Relaxed point defects in CuPdVO6 (P-421m)

Each is one defect in a periodic cell, named by the atoms that it adds and removes. Nearby atoms may have rearranged, and its site needn't be the most stable one. Unless it was free, the lattice is the bulk crystal's, which may come from another functional.

One O vacancy (Cu10O59Pd10V10, net moment 1.2 μB), relaxed in r2SCAN:
89
Lattice="0 -4.4889 -8.9128 -4.4889 -8.9778 0 -8.9778 4.4889 0" pbc="T T T"
Cu -4.484 -11.194 -8.213
O -10.306 -8.089 -8.15
Cu -8.994 -6.703 -8.158
Cu -8.975 -2.252 -8.215
O -7.602 -9.868 -8.101
O -5.879 -8.07 -8.109
Cu -4.47 -6.738 -8.14
O -7.609 -5.351 -8.109
O -3.13 -5.412 -8.145
O -10.663 -3.921 -8.095
O -1.439 -3.684 -8.131
O -5.843 -3.624 -8.113
Cu -4.475 -2.269 -8.149
O -7.568 -0.805 -8.131
V -11.176 -8.991 -6.89
V -6.764 -8.935 -6.876
V -6.748 -4.483 -6.859
V -2.223 -4.495 -6.87
O -5.267 -10.248 -6.818
O -12.481 -7.483 -6.83
O -8.093 -3.15 -6.763
O -9.897 -1.395 -6.765
O -3.579 -7.678 -6.672
O -8.08 -7.639 -6.709
O -9.914 -5.81 -6.676
O -5.401 -5.832 -6.693
O -3.594 -3.184 -6.705
O -5.39 -1.33 -6.722
V -11.091 -4.364 -6.525
O -1.367 -3.651 -5.355
Pd -4.473 -11.214 -5.266
O -7.533 -9.879 -5.306
O -10.355 -8.112 -5.287
O -5.895 -8.149 -5.296
O -3.102 -5.394 -5.287
O -12.079 -5.342 -5.279
O -7.599 -5.317 -5.286
O -5.911 -3.606 -5.289
O -7.594 -0.755 -5.331
Pd -8.979 -6.736 -5.186
Pd -4.513 -6.748 -5.19
O -10.28 -3.568 -5.215
Pd -4.487 -2.251 -5.204
Pd -8.91 -2.172 -5.23
Pd -2.245 -4.495 -3.776
O -5.29 -10.339 -3.678
Pd -6.728 -9.001 -3.735
Pd -11.22 -4.498 -3.663
Pd -6.741 -4.472 -3.723
O -3.655 -3.124 -3.665
O -9.796 -1.355 -3.667
Pd -6.718 0.025 -3.731
O -8.068 1.45 -3.678
O -8.114 -7.601 -3.639
O -3.653 -7.603 -3.612
O -9.813 -5.879 -3.615
O -5.372 -5.882 -3.629
O -8.092 -3.038 -3.64
O -5.339 -1.396 -3.642
O -3.149 -5.405 -2.277
O -1.296 -3.539 -2.326
O -5.823 -8.072 -2.201
O -12.13 -5.357 -2.183
O -7.625 -5.404 -2.205
O -10.311 -3.572 -2.203
O -5.833 -3.582 -2.215
O -3.137 -0.958 -2.232
O -7.65 -0.871 -2.214
O -5.812 0.905 -2.215
V -4.516 -6.765 -2.108
V -8.968 -6.728 -2.056
V -4.496 -2.263 -2.056
V -8.951 -2.208 -2.076
V -9.05 2.169 -2.103
O -3.605 -7.508 -0.753
O -9.832 -5.872 -0.8
O -5.297 -5.834 -0.76
Cu -2.339 -4.586 -0.811
Cu -11.201 -4.459 -0.766
Cu -6.73 -4.488 -0.761
O -3.644 -3.198 -0.829
O -8.105 -3.089 -0.82
O -9.904 -1.374 -0.834
O -5.353 -1.38 -0.815
O -0.88 -1.411 -0.809
Cu -2.271 -0.052 -0.781
Cu -6.73 0.018 -0.769
O -8.12 1.363 -0.803
O -3.616 1.352 -0.806
